Relaxed structures: P-3m1 ThCu2P2(0001) on Fd-3m Si(111)

1 cell of ThCu2P2(0001) on 1 of Si(111), with [2-1-10] along [10-1]; the film is strained by −3.9% and −3.9% in the plane and +3.0% along its normal. The learned potential PET-MAD placed the film on the substrate, for up to three pairs of terminations. DFT then relaxed up to 6 Å on each side of the interface, with the rest of the substrate held and the rest of the film rigid, and the same atoms of each slab alone.

The strained slab of P-3m1 ThCu2P2(0001) alone (8 Cu, 8 P and 4 Th atoms), relaxed in r2SCAN+rVV10:
20
Lattice="3.8403 0 0 -1.9202 3.3258 0 0 0 38.4" pbc="T T F"
Cu 1.95 3.269 7.028
P 0.029 2.161 7.355
Th 1.951 1.052 9.202
P 1.951 3.27 11.022
Cu 0.031 2.162 11.655
Cu 1.951 3.263 13.396
P 0.031 2.155 14.038
Th 1.951 1.045 15.868
P 1.951 3.263 17.701
Cu 0.031 2.154 18.34
Cu 1.951 3.263 20.068
P 0.031 2.155 20.71
Th 1.951 1.045 22.54
P 1.951 3.263 24.373
Cu 0.031 2.154 25.012
Cu 1.951 3.263 26.74
P 0.03 2.155 27.395
Th 1.946 1.044 29.199
P 1.947 3.262 31.096
Cu 0.027 2.153 31.35
